Relaxed structures: Pmmn Cu3Ge(001) on P63/mmc Zr(10-10)

3 cells of Cu3Ge(001) on 4 of Zr(10-10), with [010] along [0001]; the film is strained by +3.8% and −1.5% in the plane and −0.9% along its normal. The learned potential PET-MAD placed the film on the substrate, for up to three pairs of terminations. DFT then relaxed up to 6 Å on each side of the interface, with the rest of the substrate held and the rest of the film rigid, and the same atoms of each slab alone.

The interface (54 Cu, 18 Ge and 40 Zr atoms), relaxed in r2SCAN+rVV10:
112
Lattice="0 5.1401 0 -12.9453 0 0 0 0 38.4" pbc="T T F"
Zr -9.725 3.857 6.512
Zr -6.489 3.857 6.512
Zr -3.253 3.857 6.512
Zr -0.016 3.857 6.512
Zr -11.341 1.286 7.397
Zr -8.104 1.286 7.397
Zr -4.868 1.286 7.397
Zr -1.632 1.286 7.397
Zr -11.335 3.86 9.197
Zr -8.098 3.86 9.197
Zr -4.862 3.86 9.197
Zr -1.626 3.86 9.197
Zr -9.716 1.29 10.107
Zr -6.48 1.29 10.107
Zr -3.243 1.29 10.107
Zr -0.007 1.29 10.107
Zr -9.709 3.855 11.964
Zr -6.473 3.855 11.964
Zr -3.236 3.855 11.964
Zr 0 3.855 11.964
Zr -11.327 1.285 12.898
Zr -8.091 1.285 12.898
Zr -4.854 1.285 12.898
Zr -1.618 1.285 12.898
Zr -11.357 3.768 14.803
Zr -1.584 3.768 14.803
Zr -8.114 3.929 14.903
Zr -4.827 3.928 14.906
Zr -6.474 1.599 15.437
Zr -9.805 1.192 15.57
Zr -3.136 1.192 15.571
Zr -12.943 1.142 15.734
Zr -9.677 3.489 17.634
Zr -3.252 3.49 17.634
Zr -7.957 0.708 17.782
Zr -4.977 0.709 17.782
Zr -12.938 3.55 17.801
Zr -6.464 3.296 18.278
Zr -11.173 0.941 18.459
Zr -1.76 0.941 18.459
Ge -8.689 2.186 20.055
Ge -4.239 2.186 20.055
Cu -8.687 4.708 20.105
Cu -4.24 4.709 20.104
Ge -12.937 2.165 20.316
Cu -10.854 3.486 20.32
Cu -2.075 3.486 20.323
Cu -12.937 4.821 20.32
Cu -6.464 0.88 20.372
Cu -6.461 3.475 20.989
Cu -10.739 0.894 21.091
Cu -2.187 0.893 21.092
Cu -8.505 0.876 22.289
Cu -4.417 0.876 22.29
Cu -8.694 3.424 22.297
Cu -4.223 3.425 22.296
Cu -12.93 3.461 22.415
Cu -12.933 0.905 22.495
Cu -6.46 2.151 23.113
Ge -10.753 4.708 23.088
Ge -6.46 4.743 23.052
Ge -2.165 4.708 23.088
Cu -10.758 2.198 23.171
Cu -2.16 2.199 23.17
Ge -8.604 2.153 24.606
Ge -4.314 2.153 24.606
Cu -12.931 4.713 24.647
Cu -8.607 4.728 24.599
Cu -4.311 4.728 24.599
Ge -12.931 2.159 24.671
Cu -10.774 0.874 25.368
Cu -6.459 0.874 25.368
Cu -2.144 0.874 25.368
Cu -10.774 3.434 25.369
Cu -6.459 3.434 25.369
Cu -2.144 3.434 25.369
Cu -12.932 0.864 26.833
Cu -8.617 0.864 26.833
Cu -4.301 0.864 26.833
Cu -12.932 3.444 26.833
Cu -8.617 3.444 26.833
Cu -4.301 3.444 26.833
Ge -10.773 4.723 27.51
Ge -6.457 4.723 27.51
Ge -2.142 4.723 27.51
Cu -10.773 2.154 27.573
Cu -6.458 2.154 27.573
Cu -2.143 2.154 27.573
Ge -12.93 2.156 29.082
Ge -8.615 2.156 29.082
Ge -4.3 2.156 29.082
Cu -12.933 4.727 29.058
Cu -8.618 4.727 29.058
Cu -4.303 4.727 29.058
Cu -10.775 0.85 29.741
Cu -6.46 0.85 29.741
Cu -2.145 0.85 29.741
Cu -10.774 3.462 29.741
Cu -6.459 3.462 29.741
Cu -2.144 3.462 29.741
Cu -12.93 0.856 31.29
Cu -8.615 0.856 31.29
Cu -4.3 0.856 31.29
Cu -12.931 3.456 31.289
Cu -8.616 3.456 31.289
Cu -4.301 3.456 31.289
Cu -10.773 2.155 31.866
Cu -6.458 2.155 31.866
Cu -2.143 2.155 31.866
Ge -10.773 4.725 31.962
Ge -6.458 4.725 31.962
Ge -2.143 4.725 31.962

The strained slab of Pmmn Cu3Ge(001) alone (54 Cu and 18 Ge atoms), relaxed in r2SCAN+rVV10:
72
Lattice="0 5.1401 0 -12.9453 0 0 0 0 25.6" pbc="T T F"
Ge -12.932 2.153 6.915
Ge -8.617 2.153 6.915
Ge -4.302 2.153 6.915
Cu -12.932 4.723 7.01
Cu -8.617 4.723 7.01
Cu -4.302 4.723 7.01
Cu -10.775 0.892 7.593
Cu -6.46 0.892 7.593
Cu -2.144 0.892 7.593
Cu -10.774 3.414 7.593
Cu -6.459 3.414 7.593
Cu -2.144 3.414 7.593
Cu -12.932 0.884 9.13
Cu -8.617 0.884 9.13
Cu -4.302 0.884 9.13
Cu -12.932 3.422 9.13
Cu -8.617 3.422 9.13
Cu -4.302 3.422 9.13
Cu -10.775 2.153 9.835
Cu -6.46 2.153 9.835
Cu -2.144 2.153 9.835
Ge -10.774 4.723 9.768
Ge -6.459 4.723 9.768
Ge -2.144 4.723 9.768
Cu -12.932 4.723 11.326
Cu -8.617 4.723 11.326
Cu -4.302 4.723 11.326
Ge -12.932 2.153 11.389
Ge -8.617 2.153 11.389
Ge -4.302 2.153 11.389
Cu -10.774 0.873 12.069
Cu -6.46 0.873 12.069
Cu -2.144 0.873 12.069
Cu -10.775 3.432 12.069
Cu -6.46 3.432 12.069
Cu -2.144 3.432 12.069
Cu -12.932 0.862 13.533
Cu -8.617 0.862 13.533
Cu -4.302 0.862 13.533
Cu -12.932 3.443 13.533
Cu -8.617 3.443 13.533
Cu -4.302 3.443 13.533
Ge -10.773 4.722 14.21
Ge -6.458 4.722 14.21
Ge -2.143 4.722 14.21
Cu -10.773 2.152 14.273
Cu -6.458 2.152 14.273
Cu -2.143 2.152 14.273
Ge -12.931 2.155 15.783
Ge -8.615 2.155 15.783
Ge -4.3 2.155 15.783
Cu -12.934 4.726 15.758
Cu -8.619 4.726 15.758
Cu -4.304 4.726 15.758
Cu -10.776 0.848 16.441
Cu -6.461 0.848 16.441
Cu -2.146 0.848 16.441
Cu -10.775 3.46 16.442
Cu -6.46 3.46 16.442
Cu -2.145 3.46 16.442
Cu -12.93 0.854 17.991
Cu -8.615 0.854 17.991
Cu -4.3 0.854 17.991
Cu -12.931 3.455 17.989
Cu -8.616 3.455 17.989
Cu -4.301 3.455 17.989
Cu -10.774 2.153 18.567
Cu -6.458 2.153 18.567
Cu -2.143 2.153 18.567
Ge -10.773 4.723 18.663
Ge -6.458 4.723 18.663
Ge -2.143 4.723 18.663

The interface (54 Cu, 18 Ge and 40 Zr atoms), relaxed in r2SCAN+rVV10:
112
Lattice="0 5.1401 0 -12.9453 0 0 0 0 38.4" pbc="T T F"
Zr -9.725 3.857 6.52
Zr -6.489 3.857 6.52
Zr -3.253 3.857 6.52
Zr -0.016 3.857 6.52
Zr -11.341 1.286 7.406
Zr -8.104 1.286 7.406
Zr -4.868 1.286 7.406
Zr -1.632 1.286 7.406
Zr -11.335 3.86 9.206
Zr -8.098 3.86 9.206
Zr -4.862 3.86 9.206
Zr -1.626 3.86 9.206
Zr -9.716 1.29 10.115
Zr -6.48 1.29 10.115
Zr -3.243 1.29 10.115
Zr -0.007 1.29 10.115
Zr -9.709 3.855 11.972
Zr -6.473 3.855 11.972
Zr -3.236 3.855 11.972
Zr 0 3.855 11.972
Zr -11.327 1.285 12.907
Zr -8.091 1.285 12.907
Zr -4.854 1.285 12.907
Zr -1.618 1.285 12.907
Zr -8.067 3.771 14.809
Zr -4.877 3.772 14.808
Zr -11.313 3.918 14.876
Zr -1.63 3.919 14.875
Zr 0 1.541 15.495
Zr -9.649 1.168 15.589
Zr -3.296 1.169 15.589
Zr -6.472 1.17 15.777
Zr -9.806 3.579 17.541
Zr -3.135 3.579 17.54
Zr -6.47 3.642 17.758
Zr -11.455 0.894 17.952
Zr -1.487 0.895 17.952
Zr -12.943 3.466 18.335
Zr -8.245 1.036 18.495
Zr -4.696 1.037 18.495
Ge -8.443 3.595 19.945
Ge -4.496 3.598 19.943
Cu -10.603 2.298 20.185
Cu -2.342 2.296 20.186
Cu -10.6 4.84 20.231
Cu -2.337 4.838 20.23
Cu -12.942 0.986 20.387
Cu -6.467 2.269 20.436
Cu -6.472 4.923 20.443
Ge -0.006 3.554 21.029
Cu -8.589 1.024 21.187
Cu -4.354 1.01 21.187
Ge -10.762 1.003 22.458
Ge -2.195 1.002 22.462
Cu -10.78 3.564 22.485
Cu -2.184 3.564 22.485
Ge -6.478 1.013 22.621
Cu -6.485 3.58 22.594
Cu -0.008 2.245 23.171
Cu -0.008 4.88 23.16
Cu -8.664 2.291 23.325
Cu -4.302 2.289 23.321
Cu -4.3 4.849 23.315
Cu -8.666 4.852 23.312
Cu -10.829 2.28 24.703
Cu -2.137 2.28 24.702
Cu -10.827 4.857 24.697
Cu -2.136 4.856 24.697
Cu -6.482 2.286 24.758
Cu -6.483 4.857 24.755
Ge -8.639 3.567 25.448
Ge -4.324 3.567 25.448
Ge -0.009 3.567 25.448
Cu -8.64 0.997 25.485
Cu -4.325 0.997 25.485
Cu -0.01 0.997 25.485
Ge -10.797 0.997 26.998
Ge -6.482 0.997 26.998
Ge -2.167 0.997 26.998
Cu -10.797 3.567 26.961
Cu -6.482 3.567 26.961
Cu -2.167 3.567 26.961
Cu -8.643 2.288 27.657
Cu -4.328 2.288 27.657
Cu -0.013 2.288 27.657
Cu -8.639 4.847 27.655
Cu -4.324 4.847 27.655
Cu -0.009 4.847 27.655
Cu -10.802 2.271 29.209
Cu -6.486 2.271 29.209
Cu -2.171 2.271 29.209
Cu -10.8 4.865 29.208
Cu -6.485 4.865 29.208
Cu -2.17 4.865 29.208
Cu -8.646 0.998 29.787
Cu -4.331 0.998 29.787
Cu -0.015 0.998 29.787
Ge -8.638 3.568 29.81
Ge -4.322 3.568 29.81
Ge -0.007 3.568 29.81
Cu -10.793 3.57 31.461
Cu -6.478 3.57 31.461
Cu -2.163 3.57 31.461
Ge -10.795 0.999 31.612
Ge -6.48 0.999 31.612
Ge -2.165 0.999 31.612
Cu -8.637 2.276 31.933
Cu -4.322 2.276 31.933
Cu -0.007 2.276 31.933
Cu -8.636 4.859 31.933
Cu -4.321 4.859 31.933
Cu -0.006 4.859 31.933

The strained slab of Pmmn Cu3Ge(001) alone (54 Cu and 18 Ge atoms), relaxed in r2SCAN+rVV10:
72
Lattice="0 5.1401 0 -12.9453 0 0 0 0 25.6" pbc="T T F"
Cu -11.046 2.268 7.09
Cu -6.732 2.267 7.09
Cu -2.416 2.268 7.09
Cu -11.047 4.827 7.09
Cu -6.731 4.827 7.091
Cu -2.417 4.828 7.091
Ge -8.857 3.547 7.335
Ge -4.542 3.547 7.336
Ge -0.227 3.548 7.335
Cu -8.864 0.977 7.499
Cu -4.549 0.978 7.5
Cu -0.234 0.978 7.499
Ge -10.81 0.977 9.184
Ge -6.496 0.977 9.185
Ge -2.18 0.978 9.185
Cu -10.746 3.547 9.227
Cu -6.431 3.547 9.228
Cu -2.116 3.547 9.228
Cu -12.924 2.278 9.786
Cu -8.609 2.279 9.785
Cu -4.293 2.278 9.786
Cu -12.923 4.816 9.785
Cu -8.609 4.816 9.786
Cu -4.293 4.816 9.785
Cu -10.789 2.256 11.349
Cu -6.475 2.256 11.349
Cu -2.159 2.256 11.349
Cu -10.79 4.837 11.349
Cu -6.475 4.837 11.349
Cu -2.16 4.837 11.349
Ge -8.639 3.546 12.017
Ge -4.324 3.546 12.017
Ge -0.009 3.546 12.017
Cu -8.639 0.976 12.055
Cu -4.324 0.976 12.055
Cu -0.009 0.976 12.055
Cu -10.796 3.546 13.53
Cu -6.481 3.546 13.53
Cu -2.166 3.546 13.53
Ge -10.796 0.976 13.568
Ge -6.481 0.976 13.568
Ge -2.166 0.976 13.568
Cu -8.642 2.267 14.226
Cu -4.327 2.267 14.226
Cu -0.012 2.267 14.226
Cu -8.639 4.826 14.224
Cu -4.324 4.826 14.224
Cu -0.009 4.826 14.224
Cu -10.801 2.25 15.779
Cu -6.486 2.25 15.779
Cu -2.171 2.25 15.779
Cu -10.799 4.844 15.778
Cu -6.484 4.844 15.778
Cu -2.169 4.844 15.778
Cu -8.645 0.977 16.357
Cu -4.33 0.977 16.357
Cu -0.015 0.977 16.357
Ge -8.637 3.547 16.379
Ge -4.322 3.547 16.379
Ge -0.007 3.547 16.379
Cu -10.793 3.549 18.031
Cu -6.478 3.549 18.031
Cu -2.163 3.549 18.031
Ge -10.794 0.978 18.181
Ge -6.479 0.978 18.181
Ge -2.164 0.978 18.181
Cu -8.636 2.255 18.503
Cu -4.321 2.255 18.503
Cu -0.006 2.255 18.503
Cu -8.636 4.838 18.502
Cu -4.32 4.838 18.502
Cu -0.005 4.838 18.502
